Relaxed structures from a DFT study of interstitial O near the interface of amorphous Al2O3 on amorphous InGa3Zn2O8

They can include metastable forms and reference structures, such as a clean host or a free molecule. Learned potentials proposed many of the starting structures, and made any amorphous part.

A periodic cell (Al104Ga60In20O317Zn40, charge +1, net moment 1 μB), relaxed in HSE06:
541
Lattice="11 11 0 -11 11 0 0 0 25.3497" pbc="T T T"
O 8.039 9.498 0.033
Ga -2.678 3.902 0.163
O -3.154 9.351 0.218
Ga -2.598 14.927 0.233
O 0.371 20.907 0.248
O 5.461 6.955 0.335
O 0.242 9.877 0.268
In 2.483 3.819 0.37
In 2.531 14.909 0.407
O -5.416 7.19 0.685
Zn -3.498 11.284 0.686
Zn -7.38 11.667 0.674
Zn 3.558 11.69 0.679
Ga -1.448 9.068 0.931
Ga -1.278 20.111 0.908
Ga 3.301 7.224 1.014
Ga -5.552 16.078 0.963
Ga 5.535 16.244 0.961
Ga 3.471 18.335 0.979
Zn 7.993 11.925 1.064
O -2.042 16.49 1.148
O 3.681 16.465 1.14
O -2.09 5.359 1.224
O 3.596 5.373 1.187
In -0.082 6.158 1.246
O 1.447 7.692 1.202
O 7.286 8.866 1.164
O -5.242 14.143 1.2
O 5.778 14.216 1.199
O 1.532 18.706 1.171
In -0.009 17.186 1.256
O -2.078 2.73 1.548
O -1.995 13.835 1.587
Zn -0.041 13.862 1.642
O 0.344 0.982 1.733
Zn -0.091 2.846 1.677
O -7.682 10.106 1.737
O 3.25 10.12 1.743
O 0.333 11.964 1.728
O -8.037 13.279 1.677
O 2.95 13.313 1.684
Zn -9.514 9.659 1.894
Zn 1.401 9.733 1.878
O -2.045 10.531 2.138
O 9.072 10.557 2.089
O -4.744 11.337 2.19
O 6.442 11.466 2.189
O -1.166 7.77 2.326
O 0.739 15.47 2.346
O -1.121 18.826 2.312
O 0.623 4.46 2.372
Ga -4.97 13.072 2.634
Ga 5.987 13.148 2.648
O 3.99 7.765 2.685
O -5.054 16.562 2.733
O -5.023 5.532 2.8
Zn -2.737 6.412 2.795
O -7.076 7.814 2.766
Zn -2.705 17.366 2.774
O -3.776 8.009 3.088
Ga -0.743 11.384 3.127
Zn -2.319 3.693 3.222
Ga 10.34 11.357 3.186
In 7.296 9.906 3.319
Zn -2.252 14.593 3.298
Ga -5.402 7.302 3.361
Ga 3.819 9.871 3.443
Ga 5.613 7.304 3.48
O 7.323 7.846 3.521
Ga -7.141 9.871 3.46
In -3.724 10.009 3.476
Ga -8.186 13.017 3.463
Ga 2.794 13.028 3.469
O 0.342 9.838 3.583
O 0.409 20.822 3.592
O 0.935 6.729 3.884
O -3.726 13.429 3.936
O -6.359 13.549 3.857
O 7.264 13.534 3.931
O 4.613 13.569 3.878
Zn -6.251 15.591 3.883
Zn 4.753 15.612 3.929
O 0.924 17.725 3.869
Ga -0.308 8.073 3.955
Ga -0.307 19.079 3.964
Ga 1.219 4.809 4.077
O -8.128 11.348 4.129
O 2.867 11.364 4.143
Ga 1.237 15.819 4.088
O -1.015 1.84 4.257
O -2.305 5.234 4.299
Zn 2.802 7.111 4.271
O 5.413 9.625 4.291
O -1.021 12.844 4.273
O -2.271 16.173 4.298
Zn 2.775 18.137 4.293
O -5.581 9.739 4.401
O 1.723 2.932 4.572
O 3.06 5.177 4.616
O 1.725 13.954 4.591
O 3.072 16.217 4.672
O 8.606 10.661 4.853
O -8.042 8.908 5.022
O 2.92 8.913 4.962
O -2.388 10.675 4.95
Zn -9.376 10.335 5.142
Zn 1.571 10.344 5.103
Ga 8.256 12.502 5.147
O -5.865 7.21 5.178
O 4.972 7.159 5.214
Ga -2.718 12.508 5.228
O -1.002 8.023 5.624
Ga -5.538 13.466 5.564
Ga 5.447 13.469 5.581
O -5.101 15.273 5.59
O 5.875 15.271 5.64
O -0.954 19.037 5.648
O 0.478 4.688 5.809
O 0.503 15.706 5.833
Zn -0.347 2.899 5.872
Zn -0.306 13.904 5.875
Ga -6.396 8.843 5.985
Ga 4.539 8.826 5.976
O 6.591 12.121 6.036
O -4.385 12.157 6.114
In -3.205 4.955 6.19
In -3.186 15.962 6.179
O -2.296 2.83 6.469
In 2.387 3.85 6.511
Zn 4.774 5.777 6.482
O -2.262 13.85 6.506
In 2.413 14.876 6.538
Zn 4.789 16.865 6.457
Zn -0.281 6.338 6.577
Zn -0.268 17.342 6.604
In -1.916 9.568 6.704
In 9.072 9.586 6.655
O 0.563 10.31 6.69
O -6.964 13.465 6.737
O 0.568 21.315 6.692
O 4.02 13.454 6.752
O -6.486 10.444 6.99
O 4.501 10.424 6.955
O -3.935 9.18 7.231
O 7.066 9.172 7.213
Ga 6.272 10.814 7.339
O 0.926 2.472 7.448
Ga -4.718 10.825 7.392
O -1.838 5.707 7.455
O 1.277 7.09 7.474
O 0.952 13.472 7.457
O -1.847 16.736 7.461
O 1.283 18.089 7.514
O 3.511 5.087 7.733
O -4.702 6.006 7.684
O 3.582 16.105 7.748
O -4.713 16.968 7.691
O 4.187 8.047 7.803
O -6.796 8.051 7.795
Ga 0.824 8.778 7.788
Zn -9.519 11.605 7.791
Zn 1.495 11.597 7.782
Ga 0.82 19.785 7.792
O 8.851 11.268 8.04
O -2.151 11.261 8.083
Ga -6.569 12.944 8.447
O -0.915 8.882 8.492
Ga 4.435 12.937 8.459
In -2.954 13.211 8.501
In 8.042 13.21 8.47
O -0.927 19.912 8.486
Zn 2.825 6.696 8.684
Ga -7.155 9.795 8.669
Ga 3.846 9.789 8.668
O -4.886 12.187 8.697
O 6.118 12.169 8.652
Zn 2.85 17.714 8.706
In -4.839 7.829 8.794
In 6.159 7.822 8.774
O -8.982 9.555 8.91
O 2.015 9.555 8.903
O 3.159 11.737 8.896
O -7.856 11.759 8.897
Ga -5.484 15.828 9.042
Ga 5.468 15.838 8.984
O -3.873 3.977 9.089
Ga 0.364 2.745 9.226
Zn -2.223 5.123 9.232
Ga 0.38 13.742 9.233
O -3.839 14.979 9.159
Zn -2.193 16.122 9.237
O -1.359 3.213 9.52
O -1.34 14.215 9.527
O -5.53 9.72 9.619
O 5.473 9.711 9.607
O 0.254 0.874 9.692
Ga 9.603 10.912 9.737
O 0.258 11.875 9.706
O -6.508 14.319 9.657
O 4.492 14.31 9.663
O 1.606 3.957 9.846
Ga -1.399 10.93 9.781
O 1.615 14.967 9.844
Ga -1.517 7.923 9.938
Ga -1.52 18.927 9.922
O -6.133 6.302 9.987
O 4.876 6.297 9.991
O -3.234 7.33 9.989
O -3.235 18.326 9.976
O -0.945 6.243 10.349
O -0.931 17.254 10.345
Zn -9.072 11.074 10.386
Zn 1.928 11.065 10.382
Zn 6.304 11.242 10.542
O 8.225 11.991 10.533
O 2.095 6.93 10.624
Zn -4.712 11.254 10.568
O -2.778 12.006 10.563
O 2.112 17.934 10.643
Ga 3.08 3.364 10.835
Ga 3.084 14.367 10.84
O -1.203 9.482 11.005
O -1.204 20.482 10.993
In 0.728 5.423 11.164
In 0.738 16.429 11.17
O 2.982 9.804 11.34
O -8.021 9.816 11.352
O -8.553 12.774 11.546
O 2.449 12.774 11.536
In -1.865 2.574 11.657
In -1.86 13.588 11.67
Zn -3.152 17.314 11.749
Zn -3.159 6.31 11.756
Ga 4.454 6.364 11.787
Ga 4.446 17.373 11.786
Ga 2.203 8.283 11.905
Ga 2.208 19.292 11.92
O -0.033 3.546 11.982
O -0.021 14.547 11.989
O 3.568 4.67 12.054
O -5.667 12.026 12.08
O 5.342 12.017 12.057
O 3.562 15.676 12.056
O -2.78 4.45 12.154
O -2.77 15.46 12.164
O -4.915 6.908 12.433
O 6.091 6.903 12.435
Zn 3.701 11.149 12.529
Zn -7.304 11.15 12.553
O -0.682 1.107 12.843
Ga 1.101 1.561 12.847
O -0.683 12.105 12.844
Ga 1.099 12.564 12.836
Ga -1.134 20.102 12.843
Ga -1.134 9.1 12.861
O 3.503 7.466 12.982
O -2.49 7.845 12.972
O 0.643 8.324 13.005
O 3.504 18.474 12.997
O -2.487 18.844 12.963
O 0.641 19.326 13.007
O 0.618 5.647 13.281
O 0.625 16.647 13.284
Ga -4.797 12.861 13.427
Ga 6.2 12.856 13.409
O -9.005 11.086 13.545
O 2 11.086 13.523
Ga -4.245 8.244 13.557
Ga 6.761 8.242 13.553
O -2.953 13.111 13.623
O 8.044 13.104 13.612
Al 0.059 4.054 13.694
O -4.987 14.671 13.687
O 6.009 14.664 13.684
Al 0.069 15.055 13.705
Al -3.163 4.083 13.839
Zn 4.138 4.139 13.786
O -4.422 10.037 13.798
O 6.584 10.034 13.791
Al -3.158 15.088 13.846
Zn 4.139 15.148 13.785
O 1.303 2.874 14.085
O 1.31 13.867 14.082
Al 0.718 7.051 14.282
Al 0.72 18.052 14.283
O -1.261 10.028 14.443
O 9.73 10.03 14.425
O -1.442 4.024 14.608
Ga -1.535 11.947 14.592
Ga 9.466 11.951 14.587
O -1.437 15.029 14.613
O -3.476 5.602 14.803
Al -7.24 7.5 14.846
Al 3.762 7.493 14.824
O -3.473 16.602 14.81
O 4.238 5.709 15.03
O 4.235 16.71 15.035
O -5.2 7.617 15.108
O 5.802 7.615 15.102
O -7.606 9.304 15.104
O 3.401 9.299 15.082
Al 2.044 10.48 15.15
O -5.462 12.363 15.131
O 5.542 12.36 15.118
Al -8.962 10.483 15.177
O 2.116 6.779 15.262
O -0.643 7.284 15.339
Al -4.499 10.845 15.331
Al 6.51 10.847 15.321
O 2.111 17.778 15.27
O -0.646 18.284 15.335
O 3.33 3.435 15.513
O 3.33 14.432 15.509
Al -5.092 5.796 15.635
Al -5.091 16.791 15.636
Al -2.207 6.5 15.747
Al -2.203 17.495 15.754
O -0.429 1.908 15.898
Al 1.481 2.523 15.859
Al 2.589 5.129 15.895
O -2.904 11.378 15.915
O 8.101 11.378 15.915
O -0.424 12.905 15.894
Al 1.485 13.515 15.854
Al 2.586 16.125 15.895
Al -1.017 20.002 15.922
Al -1.007 8.998 15.951
O 0.725 9.655 16.037
O 2.331 11.962 16.047
O 0.896 4.286 16.137
O -2.693 8.226 16.094
O -8.673 11.975 16.058
O 0.892 15.279 16.126
O -2.692 19.224 16.096
O 0.698 20.669 16.054
Al -6.17 13.701 16.182
Al 4.838 13.704 16.166
Al -1.112 3.574 16.403
Al -1.108 14.569 16.405
O -5.224 9.808 16.531
O 5.784 9.812 16.521
O -5.129 15.127 16.492
O 5.871 15.13 16.487
Al -4.363 8.223 16.744
Al 6.632 8.219 16.735
Al -6.891 9.367 16.745
Al 4.118 9.365 16.715
O -1.939 5.186 16.938
O -1.941 16.181 16.947
O -2.828 2.877 16.955
O -6.897 7.653 17.004
O 4.119 7.659 17.01
O -2.821 13.874 16.96
O -4.237 6.381 17.177
O -4.239 17.378 17.18
Al -3.605 4.424 17.363
Al -3.606 15.415 17.368
Al -2.93 12.214 17.481
Al 8.072 12.22 17.478
O 2.727 5.323 17.633
O -8.057 10.206 17.639
O 2.976 10.201 17.641
O 2.714 16.314 17.634
O 4.406 12.946 17.658
O -6.602 12.95 17.676
O 1.636 2.537 17.821
Al 1.221 9.622 17.765
O 1.64 13.527 17.811
Al 1.191 20.629 17.79
Al -8.231 12.032 17.931
Al 2.781 12.027 17.917
O -0.713 9.114 18.091
O -0.719 20.121 18.142
O -0.605 3.466 18.225
Al 1.274 4.352 18.233
Al 2.97 6.992 18.162
O 1.503 7.963 18.238
O -0.592 14.462 18.228
Al 1.258 15.347 18.234
Al 2.95 17.987 18.153
O 1.488 18.963 18.235
O -4.361 11.632 18.333
O 6.64 11.626 18.33
O -4.062 8.542 18.47
O 6.93 8.545 18.46
O -1.527 11.815 18.482
O 9.451 11.819 18.508
Al 0.019 1.814 18.569
O 0.221 5.738 18.59
O -10.025 11.211 18.611
O 0.999 11.189 18.606
Al 0.035 12.802 18.563
O 0.21 16.744 18.582
Al -3.647 6.84 18.932
Al -0.146 7.44 18.948
Al -3.655 17.844 18.926
Al -1.432 5.064 18.954
Al -1.435 16.065 18.955
Al -0.16 18.443 18.953
O -3.397 4.793 19.083
O -1.903 6.871 19.087
O -3.402 15.779 19.092
O -1.916 17.868 19.085
Al -5.769 12.555 19.219
Al 5.237 12.568 19.203
Al -1.424 10.247 19.335
Al -4.519 10.074 19.389
Al 6.482 10.081 19.359
Al 9.544 10.249 19.366
O -6.182 9.37 19.634
O 4.856 9.361 19.71
O -7.496 11.926 19.675
O 3.511 11.94 19.665
O 3.569 6.827 19.794
O 3.559 17.821 19.78
O 1.993 4.259 20.038
O 1.95 15.257 20.037
O -4.941 6.453 20.089
O 6.067 6.452 20.098
O 6.058 13.927 20.115
O 8.039 10.046 20.241
O -2.922 10.083 20.212
O -4.976 13.937 20.153
O 0.564 1.9 20.283
O 0.572 12.873 20.275
Al 1.1 11.129 20.488
Al -9.939 11.155 20.494
Al -4.742 15.717 20.524
Al 6.232 15.713 20.508
Al -5.998 7.844 20.622
O -8.83 9.744 20.584
O 2.245 9.734 20.629
O -5.158 11.478 20.622
O 5.818 11.484 20.626
O -1.124 4.701 20.68
O 0.289 7.505 20.668
Al 5.015 7.834 20.665
Al -7.152 10.447 20.667
Al 3.908 10.506 20.69
O -1.132 15.713 20.682
O 0.271 18.5 20.675
Al 3.026 5.504 20.804
O -0.446 10.299 20.768
Al 3.021 16.49 20.78
O -0.49 21.343 20.803
Al 1.411 3.066 21.219
Al 1.401 14.047 21.22
O 4.446 15.596 21.36
O 4.474 4.682 21.469
Al 0.133 5.835 21.517
Al 1.826 8.135 21.538
Al -4.332 12.832 21.475
Al 6.652 12.852 21.469
Al 0.142 16.828 21.52
Al 1.815 19.146 21.515
O -4.659 8.616 21.587
O 6.345 8.516 21.715
O 1.886 6.247 21.918
O 3.7 8.126 21.936
O -7.321 8.243 21.863
Al -3.291 9.582 21.871
Al 7.683 9.553 21.907
O 1.9 17.255 21.906
O -3.733 4.877 22.02
O 8.331 13.339 21.978
O -2.661 13.361 21.981
Al -2.05 4.216 22.133
Al -2.028 15.215 22.147
O -3.724 15.897 22.054
O 2.765 13.437 22.244
O -8.217 13.463 22.24
O -9.899 11.388 22.297
O 1.108 11.368 22.284
O 0.526 3.998 22.39
O 0.509 14.988 22.385
O -6.991 10.942 22.463
O 4.022 10.921 22.505
Al -0.278 10.161 22.583
Al 4.201 14.396 22.638
Al -0.281 21.173 22.604
O -1.816 9.059 22.713
Al -6.774 14.391 22.658
O -1.817 20.064 22.74
O -1.122 6.051 22.753
O -3.793 11.101 22.84
O -5.287 13.453 22.843
O 5.691 13.463 22.832
O -1.112 17.041 22.771
O 7.189 11.084 22.872
O 0.892 8.8 23.044
Al -8.417 11.837 23.023
Al 2.573 11.815 23.047
O 0.904 19.812 23.028
Al -4.361 5.777 23.418
O -5.92 6.417 23.374
Al 8.497 12.324 23.449
Al -1.682 7.477 23.531
Al -6.706 7.932 23.453
Al -5.527 10.809 23.489
Al -2.473 12.348 23.454
Al -4.279 16.737 23.501
Al -1.638 18.48 23.547
O 5.104 6.428 23.61
Al 4.258 7.997 23.554
Al 5.476 10.854 23.572
O -1.671 3.821 23.927
O -0.971 11.471 23.859
O 10.02 11.482 23.901
O -1.669 14.788 23.943
O -3.349 7.108 24.026
Al 0.084 4.003 24.051
O -5.539 9.155 24.121
Al 0.099 14.971 24.059
O -3.311 18.108 24.06
O 5.449 9.184 24.198
O -6.869 14.511 24.421
O 4.09 14.522 24.396
O -8.018 8.023 24.626
O 2.915 7.996 24.674
O 2.134 11.536 24.695
O -8.811 11.626 24.688
Al -5.205 13.572 24.747
O -4.337 4.612 24.813
Al 1.08 8.37 24.789
O 7.573 13.008 24.814
Al 5.726 13.624 24.758
O -4.291 15.527 24.837
Al 1.171 19.374 24.76
O -5.809 11.853 24.885
O 5.109 11.929 24.9
O -3.407 12.891 24.864
O 0.961 5.161 25.027
O -0.697 7.678 24.998
Al -4.363 8.19 25.037
Al 6.632 8.168 25.032
O 0.968 16.15 25.018
O -0.624 18.716 24.988
O 0.551 2.62 25.072
O 0.559 13.588 25.057
Al 0.479 0.767 25.212
Al 0.422 11.743 25.198
